Relaxed structures from a DFT study of randomly placed Au atoms on Al sites in AuAl (P21/m); 6.0 per 100 lattice sites, or 12% of the Al sites

They can include metastable forms, forms that only their symmetry keeps from distorting, and reference structures, such as a clean host or a free molecule. Many lattices were held, and may come from another functional. Learned potentials proposed many of the starting structures, and made any amorphous part.

A periodic cell (88 Al and 112 Au atoms), relaxed in PBEsol with the lattice free:
200
Lattice="-6.6241 -3.4833 12.107 -6.4077 13.9513 -0.1376 -12.6995 -6.9742 -6.4077" pbc="T T T"
Au -14.694 -2.511 -6.319
Al -12.156 -6.063 -5.345
Al -12.337 -2.54 -5.261
Al -15.466 6.066 -4.556
Al -15.572 2.556 -4.517
Al -15.487 -0.843 -4.416
Al -9.133 -4.168 -4.341
Au -17.915 6.062 -3.58
Au -11.784 6.081 -3.574
Au -17.945 2.567 -3.453
Au -13.804 -6.118 -3.432
Au -11.532 2.751 -3.397
Au -14.005 4.288 -3.385
Au -14.033 7.913 -3.382
Au -11.567 -4.217 -3.349
Au -14.086 -2.727 -3.297
Au -11.834 -0.886 -3.271
Au -13.992 0.958 -3.295
Au -7.506 -2.686 -3.006
Al -16.521 7.867 -2.473
Al -16.417 4.355 -2.363
Al -16.49 -2.663 -2.27
Al -9.997 -2.44 -2.255
Al -16.409 0.874 -2.259
Al -10.124 0.87 -2.32
Al -9.93 4.604 -2.348
Au -9.931 7.679 -2.277
Al -19.657 6.136 -1.61
Al -19.705 2.726 -1.515
Al -13.319 -4.442 -1.404
Al -13.275 2.673 -1.398
Al -13.128 6.21 -1.395
Al -13.143 9.441 -1.386
Al -13.386 -0.856 -1.305
Al -6.739 6.127 -1.238
Al -6.831 -0.765 -1.052
Al -6.707 2.533 -1.045
Au -17.264 6.062 -0.469
Au -15.007 7.827 -0.463
Au -10.661 9.711 -0.492
Au -17.25 -4.378 -0.397
Au -10.851 -4.336 -0.4
Au -17.222 -0.83 -0.391
Au -17.222 2.67 -0.423
Au -10.855 2.768 -0.401
Au -21.156 4.498 -0.393
Au -10.899 -0.892 -0.306
Au -14.808 4.463 -0.328
Au -10.716 5.872 -0.285
Au -14.8 -6.14 -0.183
Au -14.851 -2.658 -0.234
Au -8.409 -2.663 -0.175
Au -4.306 -1.056 -0.167
Au -14.84 0.927 -0.17
Au -8.666 0.917 -0.241
Au -4.207 2.702 -0.225
Au -8.314 4.351 -0.131
Au -4.363 6.107 -0.118
Au -8.315 11.297 -0.096
Au -8.33 7.81 -0.004
Au -1.97 0.837 0.103
Al -18.808 -2.615 0.628
Au -12.431 7.838 0.593
Al -18.859 0.98 0.672
Al -18.834 4.388 0.695
Al -12.381 -6.104 0.783
Al -12.378 -2.691 0.764
Au -6.053 0.943 0.813
Al -12.365 0.989 0.78
Al -5.995 -2.826 0.908
Al -12.455 4.406 0.858
Al -5.861 11.24 0.894
Al -5.914 4.348 0.998
Al -5.946 7.826 1.018
Au -21.993 2.67 1.569
Al -15.565 6.145 1.59
Al -15.582 -7.848 1.692
Al -9.26 -4.484 1.685
Al -15.681 -4.266 1.694
Al -15.604 -0.981 1.746
Al -9.161 -0.853 1.7
Al -9.27 2.611 1.726
Al -15.588 2.721 1.652
Al -9.218 6.12 1.803
Al -9.365 9.688 1.782
Al -2.951 2.444 2.034
Al -2.9 -0.896 2.065
Au -18.112 -0.798 2.448
Au -18.215 -4.479 2.453
Au -20.463 -2.605 2.616
Au -5.498 -1.001 2.624
Au -11.644 -0.831 2.629
Au -17.997 2.685 2.59
Au -17.964 6.169 2.552
Au -17.983 -7.834 2.688
Au -20.351 4.558 2.725
Au -11.827 9.503 2.746
Au -14.115 -6.008 2.776
Au -11.635 -4.505 2.768
Au -13.865 -2.671 2.772
Au -20.363 0.814 2.79
Au -14.091 0.886 2.786
Au -11.701 2.618 2.781
Au -11.643 6.112 2.761
Au -14.133 7.838 2.846
Au -7.501 11.314 2.807
Au -7.782 -2.73 2.873
Au -5.385 2.724 2.911
Au -14.06 4.399 2.886
Au -7.738 4.36 2.94
Au -5.265 6.113 2.95
Au -7.71 7.939 2.949
Au -7.782 0.909 3.01
Al -22.825 1.026 3.547
Al -22.807 4.28 3.599
Au -16.501 -2.666 3.702
Al -16.537 -5.973 3.794
Al -16.599 0.869 3.794
Au -10.075 11.325 3.808
Al -10.218 -2.642 3.859
Al -10.179 0.832 3.932
Al -16.529 4.453 3.851
Al -16.487 7.772 3.912
Al -10.182 7.943 3.924
Au -3.76 0.721 3.981
Al -10.181 4.358 3.955
Al -19.739 -4.363 4.53
Al -19.679 -0.912 4.576
Al -19.783 -7.736 4.705
Al -13.252 -0.941 4.672
Au -19.802 2.738 4.748
Al -13.384 -4.364 4.77
Al -6.802 -0.921 4.773
Al -13.369 2.579 4.802
Au -19.653 6.244 4.786
Al -13.285 6.188 4.761
Al -13.421 9.543 4.788
Al -6.984 2.585 4.917
Al -6.965 6.126 4.866
Au -23.728 2.586 5.499
Au -17.386 -7.701 5.668
Au -17.457 -4.346 5.707
Au -21.297 -2.624 5.686
Au -17.356 -0.809 5.737
Au -21.442 0.718 5.736
Au -14.859 0.719 5.738
Au -17.175 2.7 5.676
Au -10.985 -4.384 5.807
Au -8.499 -2.536 5.826
Au -10.906 2.524 5.841
Au -10.874 6.178 5.842
Au -11.045 9.596 5.836
Au -15.067 -5.932 5.911
Au -14.83 -2.518 5.902
Au -10.924 -0.936 5.857
Au -14.782 4.44 5.867
Au -21.597 4.5 5.878
Au -17.137 6.091 5.901
Au -8.501 7.86 5.909
Au -8.497 0.734 5.97
Au -8.54 4.38 5.979
Au -14.873 7.788 5.989
Au -4.546 -0.997 6.088
Al -18.968 1.004 6.61
Al -19.021 4.4 6.623
Al -18.896 -2.587 6.841
Al -12.595 -6.106 6.945
Al -12.369 4.376 6.906
Al -12.516 -2.667 7.031
Al -12.531 0.772 6.987
Al -6.07 0.758 7.018
Al -12.485 7.881 7.017
Al -6.207 -2.644 7.135
Al -15.677 -0.793 7.755
Au -15.534 2.486 7.813
Al -9.21 2.546 7.833
Au -15.81 -4.204 7.948
Al -9.279 -1.088 7.883
Al -9.211 6.217 7.875
Au -9.304 -4.214 7.999
Al -15.67 5.876 7.98
Au -18.203 6.143 8.629
Au -11.672 2.535 8.819
Au -11.613 6.176 8.904
Au -11.92 9.614 8.943
Au -11.957 -4.347 9
Au -11.627 -0.952 8.96
Au -7.778 0.732 9.004
Au -13.836 4.381 8.97
Au -14.105 7.695 9.036
Au -14.114 -2.406 9.107
Au -13.974 0.683 9.157
Au -7.634 -2.463 9.314
Al -16.573 7.944 9.758
Al -10.141 0.882 10.036
Al -10.188 4.295 9.986
Al -10.15 -2.781 10.106
Al -13.43 6.023 10.9
Al -13.467 9.57 10.93
Au -11.022 5.989 11.86

A periodic cell (88 Al and 112 Au atoms), relaxed in PBEsol with the lattice free:
200
Lattice="-6.1481 -3.4869 -12.3675 6.4032 -13.9192 0.1149 -12.9654 -6.9709 5.8915" pbc="T T T"
Al -5.717 -9.497 -11.306
Al -5.816 -6.25 -11.326
Al -9.026 -7.858 -10.46
Al -2.562 -18.222 -10.351
Al -2.482 -14.688 -10.385
Au -2.582 -11.314 -10.216
Au -5.028 -18.217 -9.354
Au -7.433 -16.624 -9.387
Au -4.924 -14.691 -9.432
Au -7.459 -13.096 -9.405
Au -4.962 -7.868 -9.357
Au -11.441 -7.802 -9.396
Au -5.009 -4.428 -9.403
Au -5.23 -11.319 -9.324
Au -7.448 -9.537 -9.311
Au -7.437 -6.11 -9.287
Au -0.986 -16.531 -9.181
Au -0.891 -13.158 -9.033
Al -9.76 -16.562 -8.27
Al -9.777 -13.109 -8.297
Al -3.4 -9.77 -8.271
Al -9.851 -9.605 -8.324
Al -9.906 -6.013 -8.339
Al -3.431 -16.43 -8.249
Al -3.42 -12.921 -8.214
Al -3.401 -6.104 -8.185
Al -6.712 -18.285 -7.287
Al -13.035 -14.955 -7.298
Au -6.721 -14.859 -7.314
Al -6.794 -11.382 -7.333
Al -13.044 -11.177 -7.33
Al -6.69 -7.743 -7.306
Al -6.574 -4.492 -7.306
Al -0.282 -14.865 -7.179
Al -13.046 -7.842 -7.224
Al -0.252 -11.363 -7.126
Au -4.177 -8.029 -6.567
Au -10.519 -7.846 -6.594
Au -10.675 -18.385 -6.523
Au -14.838 -16.591 -6.467
Au -10.574 -14.763 -6.482
Au -17.177 -11.43 -6.47
Au -10.584 -11.372 -6.516
Au -10.789 -21.74 -6.402
Au -14.689 -19.975 -6.399
Au -4.254 -18.036 -6.397
Au -4.092 -14.768 -6.366
Au -16.887 -14.678 -6.409
Au -14.915 -9.569 -6.425
Au -8.429 -20.068 -6.343
Au -14.575 -13.012 -6.313
Au -4.398 -11.283 -6.31
Au -8.421 -5.983 -6.293
Au -4.165 -4.306 -6.342
Au -1.761 -16.654 -6.157
Au 2.067 -14.858 -6.165
Au -8.24 -9.563 -6.236
Au -8.399 -16.685 -6.073
Au -1.805 -13.078 -6.142
Au -8.33 -12.996 -6.066
Au -1.784 -9.593 -6.147
Au -1.853 -6.046 -6.081
Al -12.285 -23.525 -5.286
Au -5.87 -19.969 -5.258
Au -12.323 -16.567 -5.277
Al -12.142 -13.068 -5.257
Au -12.298 -9.557 -5.314
Al -12.317 -19.928 -5.228
Al -5.901 -16.365 -5.231
Al -5.849 -13.183 -5.243
Au -5.838 -6.254 -5.226
Al -5.848 -9.416 -5.111
Al 0.568 -16.656 -4.969
Al 0.535 -9.586 -4.972
Al 0.537 -13.138 -4.936
Al -15.487 -11.294 -4.473
Al -9.099 -21.76 -4.37
Al -15.362 -14.947 -4.414
Al -9.227 -7.747 -4.387
Al -9.204 -18.405 -4.324
Al -2.763 -18.237 -4.257
Al -9.18 -14.84 -4.302
Al -9.191 -11.268 -4.325
Au -2.848 -7.905 -4.151
Al -2.685 -4.359 -4.205
Au -2.662 -14.819 -4.056
Au -2.682 -11.303 -4.129
Au 3.72 -14.793 -3.97
Au -11.544 -21.782 -3.358
Au -13.953 -13.068 -3.334
Au -11.575 -11.391 -3.27
Au -5.362 -11.303 -3.283
Au -11.596 -7.769 -3.261
Au -11.546 -18.363 -3.212
Au -5.164 -18.117 -3.233
Au -7.642 -16.606 -3.177
Au -5.342 -14.775 -3.163
Au -11.535 -14.718 -3.228
Au -7.639 -13.059 -3.202
Au -14.051 -9.565 -3.197
Au -7.71 -9.521 -3.196
Au -7.636 -20.037 -3.103
Au 1.379 -11.328 -3.067
Au 1.335 -7.765 -3.117
Au -7.693 -6.071 -3.138
Au -1.065 -6.034 -3.064
Au -5.06 -4.426 -3.14
Au -13.853 -16.491 -3.024
Au 1.125 -14.942 -3.002
Au -5.363 -7.926 -2.988
Au -1.073 -16.77 -2.924
Au -0.923 -9.517 -2.866
Au -1.082 -2.792 -2.942
Au -0.94 -13.029 -2.829
Al -3.557 -13.008 -2.293
Al -16.476 -9.602 -2.311
Al -3.539 -9.634 -2.26
Al -10.14 -9.55 -2.204
Al -10.115 -6.013 -2.17
Al -10.031 -20.086 -2.084
Al -10.085 -16.56 -2.13
Al -3.569 -16.424 -2.133
Al -10.001 -13.034 -2.08
Al -3.552 -6.279 -2.144
Al -3.531 -2.609 -2.071
Al 2.844 -13.199 -2.021
Al 2.837 -9.527 -1.95
Al -13.264 -14.727 -1.258
Al -13.272 -11.34 -1.339
Al -6.869 -11.33 -1.272
Al -13.305 -7.806 -1.304
Al -6.829 -18.27 -1.239
Al -6.976 -14.77 -1.21
Al -6.818 -4.475 -1.179
Al -0.383 -11.265 -1.077
Al -7.018 -7.804 -1.121
Al -0.434 -7.677 -1.129
Al -0.528 -0.96 -1.054
Al -0.496 -14.867 -1.044
Au -0.325 -4.493 -0.887
Au -4.455 -14.757 -0.256
Au -4.432 -11.257 -0.264
Au -10.892 -7.83 -0.292
Au -10.826 -18.32 -0.165
Au -10.825 -14.804 -0.203
Au -10.861 -11.26 -0.229
Au -8.456 -9.66 -0.209
Au -14.814 -9.605 -0.249
Au -4.453 -4.407 -0.159
Au -8.396 -19.939 -0.074
Au -4.462 -18.247 -0.134
Au -8.446 -16.573 -0.09
Au -2.054 -13.023 -0.075
Au 2.025 -11.29 -0.068
Au -2.04 -9.536 -0.07
Au -4.555 -7.922 -0.131
Au 1.927 -7.803 -0.107
Au -8.498 -6.03 -0.075
Au -2.045 -16.608 0.014
Au 1.932 -14.773 -0.032
Au -8.439 -12.979 -0.011
Au 4.375 -13.026 0.114
Au -2.211 -6.228 0.077
Au -2.157 -2.586 0.121
Al -12.389 -13.013 0.884
Al -5.958 -12.995 0.949
Al -12.483 -9.511 0.873
Al -6.004 -20.039 1.028
Al -5.997 -16.483 0.971
Al -6.116 -9.641 1.039
Al 0.422 -9.515 1.029
Al 0.415 -16.571 1.125
Al 0.421 -12.993 1.073
Al -6.055 -6.113 1.068
Al -9.18 -14.779 1.81
Al -2.836 -14.809 1.808
Al -2.817 -11.356 1.831
Al -9.156 -11.123 1.825
Al -9.155 -18.302 1.853
Al -2.815 -18.311 1.947
Au -9.211 -7.936 1.924
Al -2.853 -7.88 1.902
Au -11.572 -11.191 2.741
Au -5.26 -18.278 2.919
Au -5.281 -14.714 2.881
Au -5.207 -11.376 2.937
Au -11.868 -7.907 2.892
Au -5.268 -7.867 2.938
Au -7.64 -16.492 2.984
Au -7.682 -12.99 2.957
Au -7.586 -19.915 3.109
Au -1.291 -16.524 3.112
Au -7.606 -5.975 3.155
Au -7.498 -9.687 3.253
Al -10.169 -6.237 3.843
Al -10.187 -12.945 3.906
Al -3.78 -16.522 3.975
Al -10.045 -9.471 3.963
Al -6.991 -18.215 4.943
Al -6.941 -14.696 4.948

A periodic cell (88 Al and 112 Au atoms), relaxed in PBEsol with the lattice free:
200
Lattice="12.7174 3.4416 6.4395 -0.1153 -13.8071 6.1891 6.653 -6.8883 -12.2069" pbc="T T T"
Au 7.846 -7.703 -9.159
Au 7.884 -11.257 -9.058
Au 5.434 -6.063 -9.022
Au 11.82 -6.076 -8.997
Al 9.367 -9.48 -7.969
Al 9.458 -6.014 -7.984
Al 6.202 -7.88 -7.087
Au 6.204 -14.767 -6.978
Al 12.578 -7.696 -6.999
Al 6.199 -4.249 -7.044
Al 6.145 -11.082 -6.922
Au 12.679 -4.348 -6.893
Au 8.647 -7.693 -6.193
Au 8.633 -11.35 -6.121
Au 8.674 -4.423 -6.116
Au 4.63 -6.099 -6.014
Au 8.772 -14.69 -5.902
Au 11.039 -12.961 -5.893
Au 10.942 -9.468 -5.899
Au 14.958 -7.776 -5.85
Au 15.229 -4.264 -5.76
Au 10.95 -6.147 -5.746
Au 17.427 -6.129 -5.653
Al 6.907 -13.06 -4.998
Au 6.937 -9.44 -4.952
Al 6.958 -19.773 -4.917
Al 6.945 -16.312 -4.938
Al 7.014 -6.092 -4.932
Al 13.303 -9.549 -4.84
Al 13.419 -5.955 -4.828
Al 13.373 -12.858 -4.745
Al 3.687 -7.858 -4.133
Al 3.721 -4.295 -4.117
Al 10.176 -18.13 -3.963
Al 10.124 -11.22 -4.011
Al 10.039 -7.78 -3.956
Al 10.148 -4.307 -3.974
Al 10.28 -14.691 -3.895
Au 16.532 -11.089 -3.765
Al 16.52 -7.789 -3.697
Al 16.641 -4.441 -3.679
Au 7.699 -18.129 -2.951
Au 7.781 -14.728 -2.956
Au 7.706 -11.33 -3.036
Au 5.242 -6.074 -2.967
Au 7.715 -4.422 -2.982
Au 13.961 -4.154 -2.951
Au 5.279 -16.432 -2.881
Au 13.981 -14.731 -2.895
Au 13.984 -7.981 -2.938
Au 5.086 -2.435 -2.941
Au 11.708 -16.46 -2.795
Au 5.406 -13.078 -2.845
Au 13.862 -11.101 -2.843
Au 7.719 -7.624 -2.849
Au 11.708 -6.056 -2.831
Au 11.625 -2.508 -2.789
Au 11.676 -12.905 -2.733
Au 11.528 -9.47 -2.741
Au 5.358 -9.284 -2.698
Au 18.32 -6.126 -2.625
Au 18.202 -9.303 -2.435
Al 2.817 -6.045 -1.992
Al 2.861 -9.5 -1.943
Au 15.605 -6.054 -1.878
Al 2.709 -2.558 -1.906
Al 9.184 -2.606 -1.869
Al 9.319 -16.46 -1.767
Al 9.275 -12.879 -1.776
Al 9.104 -9.513 -1.778
Al 15.709 -9.692 -1.661
Al 9.327 -6.005 -1.721
Al 15.692 -2.727 -1.653
Al 15.563 -16.379 -1.618
Au 15.651 -12.862 -1.626
Al 5.969 -4.239 -1.115
Al 6.084 -11.198 -1.037
Al 5.946 -0.854 -0.993
Al 6.043 -14.831 -0.896
Al 5.996 -7.674 -0.859
Al 12.416 -7.731 -0.872
Al 12.382 -4.343 -0.858
Al 12.407 -14.686 -0.822
Al 18.952 -14.533 -0.759
Al 12.479 -0.746 -0.796
Al 12.425 -11.163 -0.741
Au 1.995 -7.687 -0.065
Au 8.541 -14.585 -0.023
Au 1.997 -4.39 0.004
Au 1.962 -0.87 0.046
Au 4.248 -16.466 0.106
Au 4.507 -12.907 0.084
Au 4.4 -5.936 0.127
Au 8.425 -4.246 0.093
Au 4.376 -2.62 0.127
Au 8.365 -0.936 0.086
Au 8.461 -11.193 0.163
Au 4.453 -9.512 0.179
Au 14.75 -7.837 0.177
Au 8.418 -7.709 0.193
Au 10.826 -2.522 0.193
Au 14.933 -1.099 0.177
Au 14.774 -14.738 0.334
Au 10.807 -9.421 0.301
Au 14.743 -4.253 0.276
Au 10.75 -16.312 0.392
Au 17.327 -16.247 0.398
Au 10.882 -12.884 0.366
Au 14.78 -11.104 0.399
Au 10.836 -6.073 0.38
Au 17.104 -5.944 0.357
Au 17.181 -9.393 0.456
Au 17.201 -13.128 0.659
Al 6.886 -13.04 1.137
Al 0.489 -2.641 1.131
Au 6.809 -16.408 1.186
Al 6.838 -9.481 1.242
Al 6.788 -5.892 1.191
Al 6.777 -2.594 1.242
Al 13.174 -16.477 1.274
Al 13.293 -6.087 1.395
Al 13.172 -2.566 1.388
Al 13.288 -12.937 1.451
Al 13.213 -9.379 1.466
Al 3.297 -14.583 2.008
Al 3.627 -7.762 1.996
Al 3.627 -0.869 2.02
Al 3.61 -11.335 2.114
Al 3.6 -4.283 2.098
Al 9.98 -14.587 2.21
Al 10.017 -4.254 2.17
Al 9.999 -0.853 2.168
Al 16.503 -11.195 2.317
Al 9.991 -11.081 2.292
Al 10.003 -7.895 2.348
Al 16.429 -14.793 2.418
Au 16.401 -7.626 2.477
Au 1.151 -11.066 2.898
Au 7.434 -11.335 3.007
Au 1.224 -7.775 2.975
Au 7.44 -7.592 3.03
Au 5.221 -13.145 3.072
Au 7.603 -14.642 3.238
Au 5.139 -9.494 3.214
Au 5.107 -6.017 3.247
Au 7.564 -4.314 3.188
Au 7.575 -0.838 3.186
Au 13.964 -14.768 3.335
Au 5.165 -2.555 3.271
Au 13.995 -0.908 3.307
Au 11.552 -12.87 3.434
Au 14.036 -11.204 3.367
Au 11.491 -6.002 3.376
Au 13.941 -4.349 3.359
Au 11.545 -2.571 3.4
Au 11.486 0.786 3.445
Au 11.709 -9.575 3.499
Au 13.79 -7.669 3.495
Au 2.685 -12.931 4.162
Al 2.696 -9.509 4.26
Au 9.028 -9.462 4.277
Al 2.718 -6.174 4.263
Al 9.036 -12.846 4.36
Al 15.644 -9.308 4.36
Al 9.096 -6.092 4.398
Al 9.097 -2.562 4.377
Al 15.494 -13.04 4.472
Al 9.097 0.891 4.467
Al 5.917 -11.296 5.09
Al 5.971 -7.79 5.168
Al 5.857 -4.309 5.178
Al 12.21 -4.3 5.348
Al 12.363 -0.875 5.33
Al 12.24 2.581 5.393
Al 12.329 -11.193 5.541
Al 12.314 -7.963 5.55
Au 14.938 -11.115 6.11
Au 1.903 -11.142 6.232
Au 8.258 -4.312 6.189
Au 8.246 -11.263 6.34
Au 4.394 -9.561 6.283
Au 10.541 -12.963 6.378
Au 4.35 -12.913 6.361
Au 8.276 -7.662 6.385
Au 14.84 -7.711 6.369
Au 10.745 -6.123 6.442
Au 10.725 -2.482 6.428
Au 10.5 -9.475 6.586
Al 6.716 -12.987 7.394
Au 13.15 -12.932 7.36
Al 6.746 -9.501 7.383
Au 13.113 -9.604 7.51
Al 13.153 -6.008 7.456
Al 13.036 -2.602 7.631
Al 9.964 -11.262 8.397
Al 9.824 -7.613 8.521
Au 7.529 -11.261 9.281
Au 11.585 -6.072 9.506
Au 13.671 -11.371 9.579
Au 11.336 -9.44 9.65
